Relaxed structures from a DFT study of CO adsorbed on Ir(111) precovered with 3.9 CH per nm²

They can include metastable forms and reference structures, such as a clean host or a free molecule. Learned potentials proposed many of the starting structures, and made any amorphous part.

A slab (C5H4Ir96O), relaxed in rev-vdW-DF2 with the first 64 atoms held:
106
Lattice="10.9144 0 0 -5.4572 9.4522 0 0 0 27.5" pbc="T T F"
Ir 1.364 0.788 6
Ir 4.093 0.788 6
Ir 6.822 0.788 6
Ir 9.55 0.788 6
Ir 0 3.151 6
Ir 2.729 3.151 6
Ir 5.457 3.151 6
Ir 8.186 3.151 6
Ir -1.364 5.514 6
Ir 1.364 5.514 6
Ir 4.093 5.514 6
Ir 6.822 5.514 6
Ir -2.729 7.877 6
Ir 0 7.877 6
Ir 2.729 7.877 6
Ir 5.457 7.877 6
Ir 0 0 8.228
Ir 2.729 0 8.228
Ir 5.457 0 8.228
Ir 8.186 0 8.228
Ir -1.364 2.363 8.228
Ir 1.364 2.363 8.228
Ir 4.093 2.363 8.228
Ir 6.822 2.363 8.228
Ir -2.729 4.726 8.228
Ir 0 4.726 8.228
Ir 2.729 4.726 8.228
Ir 5.457 4.726 8.228
Ir -4.093 7.089 8.228
Ir -1.364 7.089 8.228
Ir 1.364 7.089 8.228
Ir 4.093 7.089 8.228
Ir 0 1.575 10.456
Ir 2.729 1.575 10.456
Ir 5.457 1.575 10.456
Ir 8.186 1.575 10.456
Ir -1.364 3.938 10.456
Ir 1.364 3.938 10.456
Ir 4.093 3.938 10.456
Ir 6.822 3.938 10.456
Ir -2.729 6.301 10.456
Ir 0 6.301 10.456
Ir 2.729 6.301 10.456
Ir 5.457 6.301 10.456
Ir -4.093 8.665 10.456
Ir -1.364 8.665 10.456
Ir 1.364 8.665 10.456
Ir 4.093 8.665 10.456
Ir 1.364 0.788 12.684
Ir 4.093 0.788 12.684
Ir 6.822 0.788 12.684
Ir 9.55 0.788 12.684
Ir 0 3.151 12.684
Ir 2.729 3.151 12.684
Ir 5.457 3.151 12.684
Ir 8.186 3.151 12.684
Ir -1.364 5.514 12.684
Ir 1.364 5.514 12.684
Ir 4.093 5.514 12.684
Ir 6.822 5.514 12.684
Ir -2.729 7.877 12.684
Ir 0 7.877 12.684
Ir 2.729 7.877 12.684
Ir 5.457 7.877 12.684
Ir 0.007 0.006 14.889
Ir 2.732 0.014 14.909
Ir 5.449 0.005 14.886
Ir 8.187 0.006 14.889
Ir 1.385 2.351 14.918
Ir 4.082 2.353 14.909
Ir 6.833 2.354 14.898
Ir 9.549 2.36 14.89
Ir -2.73 4.727 14.889
Ir 0.002 4.729 14.89
Ir 2.727 4.717 14.889
Ir 5.456 4.73 14.892
Ir -1.351 7.084 14.898
Ir 1.36 7.085 14.889
Ir 4.109 7.08 14.902
Ir 6.817 7.088 14.892
Ir 8.198 1.569 17.047
Ir 0.012 6.295 17.047
Ir 5.472 6.293 17.052
Ir -0.007 1.615 17.154
Ir 5.487 1.611 17.152
Ir -1.314 3.909 17.165
Ir 1.327 3.924 17.154
Ir 4.153 3.922 17.153
Ir 6.794 3.909 17.161
Ir -2.716 6.34 17.161
Ir 2.74 6.345 17.16
Ir -4.049 8.621 17.153
Ir -1.38 8.621 17.152
Ir 1.422 8.631 17.165
Ir 4.06 8.632 17.16
Ir 2.741 1.568 17.356
C -2.717 4.72 18.369
C 2.741 4.726 18.357
C -5.452 9.441 18.357
C 0.025 9.438 18.362
C 2.751 1.561 19.183
H -2.72 4.721 19.468
H 2.747 4.716 19.456
H -5.44 9.441 19.456
H 0.015 9.444 19.46
O 2.757 1.557 20.343

A slab (C5H4Ir96O), relaxed in rev-vdW-DF2 with the first 64 atoms held:
106
Lattice="10.9144 0 0 -5.4572 9.4522 0 0 0 27.5" pbc="T T F"
Ir 1.364 0.788 6
Ir 4.093 0.788 6
Ir 6.822 0.788 6
Ir 9.55 0.788 6
Ir 0 3.151 6
Ir 2.729 3.151 6
Ir 5.457 3.151 6
Ir 8.186 3.151 6
Ir -1.364 5.514 6
Ir 1.364 5.514 6
Ir 4.093 5.514 6
Ir 6.822 5.514 6
Ir -2.729 7.877 6
Ir 0 7.877 6
Ir 2.729 7.877 6
Ir 5.457 7.877 6
Ir 0 0 8.228
Ir 2.729 0 8.228
Ir 5.457 0 8.228
Ir 8.186 0 8.228
Ir -1.364 2.363 8.228
Ir 1.364 2.363 8.228
Ir 4.093 2.363 8.228
Ir 6.822 2.363 8.228
Ir -2.729 4.726 8.228
Ir 0 4.726 8.228
Ir 2.729 4.726 8.228
Ir 5.457 4.726 8.228
Ir -4.093 7.089 8.228
Ir -1.364 7.089 8.228
Ir 1.364 7.089 8.228
Ir 4.093 7.089 8.228
Ir 0 1.575 10.456
Ir 2.729 1.575 10.456
Ir 5.457 1.575 10.456
Ir 8.186 1.575 10.456
Ir -1.364 3.938 10.456
Ir 1.364 3.938 10.456
Ir 4.093 3.938 10.456
Ir 6.822 3.938 10.456
Ir -2.729 6.301 10.456
Ir 0 6.301 10.456
Ir 2.729 6.301 10.456
Ir 5.457 6.301 10.456
Ir -4.093 8.665 10.456
Ir -1.364 8.665 10.456
Ir 1.364 8.665 10.456
Ir 4.093 8.665 10.456
Ir 1.364 0.788 12.684
Ir 4.093 0.788 12.684
Ir 6.822 0.788 12.684
Ir 9.55 0.788 12.684
Ir 0 3.151 12.684
Ir 2.729 3.151 12.684
Ir 5.457 3.151 12.684
Ir 8.186 3.151 12.684
Ir -1.364 5.514 12.684
Ir 1.364 5.514 12.684
Ir 4.093 5.514 12.684
Ir 6.822 5.514 12.684
Ir -2.729 7.877 12.684
Ir 0 7.877 12.684
Ir 2.729 7.877 12.684
Ir 5.457 7.877 12.684
Ir 5.46 0.005 14.887
Ir -1.346 2.353 14.919
Ir 1.368 2.372 14.886
Ir 4.093 2.368 14.874
Ir 6.816 2.359 14.883
Ir -2.727 4.733 14.884
Ir 0.009 4.731 14.872
Ir 2.728 4.728 14.912
Ir 5.471 4.719 14.912
Ir -1.366 7.085 14.887
Ir 1.394 7.072 14.935
Ir 4.091 7.089 14.913
Ir 6.818 7.087 14.874
Ir -2.711 9.442 14.917
Ir 2.729 9.443 14.872
Ir 5.452 9.445 14.886
Ir 0.056 1.544 17.07
Ir 5.472 1.566 17.147
Ir 1.364 3.915 17.135
Ir 6.873 3.909 17.066
Ir -2.712 6.294 17.147
Ir -1.316 8.637 17.069
Ir 4.114 8.677 17.135
Ir 2.69 1.555 17.17
Ir 8.183 1.623 17.165
Ir -1.407 3.917 17.166
Ir 4.113 3.956 17.159
Ir -0.019 6.343 17.161
Ir 5.452 6.275 17.159
Ir -4.095 8.708 17.17
Ir 1.318 8.66 17.161
Ir 2.771 6.278 17.317
C 8.19 0.008 18.365
C 4.096 2.344 18.379
C -0.005 4.719 18.365
C -4.075 7.096 18.378
C 2.812 6.263 19.156
H 4.107 2.342 19.477
H 0.013 4.717 19.464
H -4.068 7.087 19.477
H 2.744 9.445 19.464
O 2.835 6.263 20.314

A slab (C5H4Ir96O), relaxed in rev-vdW-DF2 with the first 64 atoms held:
106
Lattice="10.9144 0 0 -5.4572 9.4522 0 0 0 27.5" pbc="T T F"
Ir 1.364 0.788 6
Ir 4.093 0.788 6
Ir 6.822 0.788 6
Ir 9.55 0.788 6
Ir 0 3.151 6
Ir 2.729 3.151 6
Ir 5.457 3.151 6
Ir 8.186 3.151 6
Ir -1.364 5.514 6
Ir 1.364 5.514 6
Ir 4.093 5.514 6
Ir 6.822 5.514 6
Ir -2.729 7.877 6
Ir 0 7.877 6
Ir 2.729 7.877 6
Ir 5.457 7.877 6
Ir 0 0 8.228
Ir 2.729 0 8.228
Ir 5.457 0 8.228
Ir 8.186 0 8.228
Ir -1.364 2.363 8.228
Ir 1.364 2.363 8.228
Ir 4.093 2.363 8.228
Ir 6.822 2.363 8.228
Ir -2.729 4.726 8.228
Ir 0 4.726 8.228
Ir 2.729 4.726 8.228
Ir 5.457 4.726 8.228
Ir -4.093 7.089 8.228
Ir -1.364 7.089 8.228
Ir 1.364 7.089 8.228
Ir 4.093 7.089 8.228
Ir 0 1.575 10.456
Ir 2.729 1.575 10.456
Ir 5.457 1.575 10.456
Ir 8.186 1.575 10.456
Ir -1.364 3.938 10.456
Ir 1.364 3.938 10.456
Ir 4.093 3.938 10.456
Ir 6.822 3.938 10.456
Ir -2.729 6.301 10.456
Ir 0 6.301 10.456
Ir 2.729 6.301 10.456
Ir 5.457 6.301 10.456
Ir -4.093 8.665 10.456
Ir -1.364 8.665 10.456
Ir 1.364 8.665 10.456
Ir 4.093 8.665 10.456
Ir 1.364 0.788 12.684
Ir 4.093 0.788 12.684
Ir 6.822 0.788 12.684
Ir 9.55 0.788 12.684
Ir 0 3.151 12.684
Ir 2.729 3.151 12.684
Ir 5.457 3.151 12.684
Ir 8.186 3.151 12.684
Ir -1.364 5.514 12.684
Ir 1.364 5.514 12.684
Ir 4.093 5.514 12.684
Ir 6.822 5.514 12.684
Ir -2.729 7.877 12.684
Ir 0 7.877 12.684
Ir 2.729 7.877 12.684
Ir 5.457 7.877 12.684
Ir 2.734 0.013 14.91
Ir 5.452 -0.001 14.881
Ir 1.375 2.343 14.911
Ir 4.088 2.348 14.897
Ir 6.839 2.352 14.908
Ir 9.544 2.352 14.889
Ir -2.73 4.731 14.88
Ir -0.001 4.723 14.882
Ir 2.744 4.722 14.914
Ir 5.461 4.727 14.888
Ir -1.352 7.081 14.906
Ir 1.369 7.104 14.882
Ir 4.103 7.091 14.877
Ir 6.812 7.088 14.897
Ir -5.446 9.445 14.893
Ir 2.736 9.446 14.909
Ir 8.203 1.568 17.054
Ir 4.126 3.914 17.068
Ir 1.35 3.954 17.077
Ir 0.046 6.273 17.057
Ir 5.47 6.264 17.147
Ir 1.381 8.645 17.147
Ir -0.002 1.618 17.156
Ir 5.481 1.617 17.158
Ir -1.308 3.915 17.163
Ir 6.792 3.919 17.164
Ir -2.721 6.341 17.159
Ir 2.691 6.277 17.17
Ir -4.032 8.645 17.153
Ir -1.386 8.626 17.158
Ir 4.072 8.67 17.243
Ir 2.738 1.63 17.345
C 0.08 0.042 18.395
C -2.707 4.716 18.364
C 4.095 6.988 18.409
C 0.012 9.45 18.367
C 2.772 1.686 19.176
H 0.141 0.044 19.492
H 5.472 0.005 19.467
H -2.711 4.715 19.463
H 4.127 6.942 19.506
O 2.791 1.711 20.335
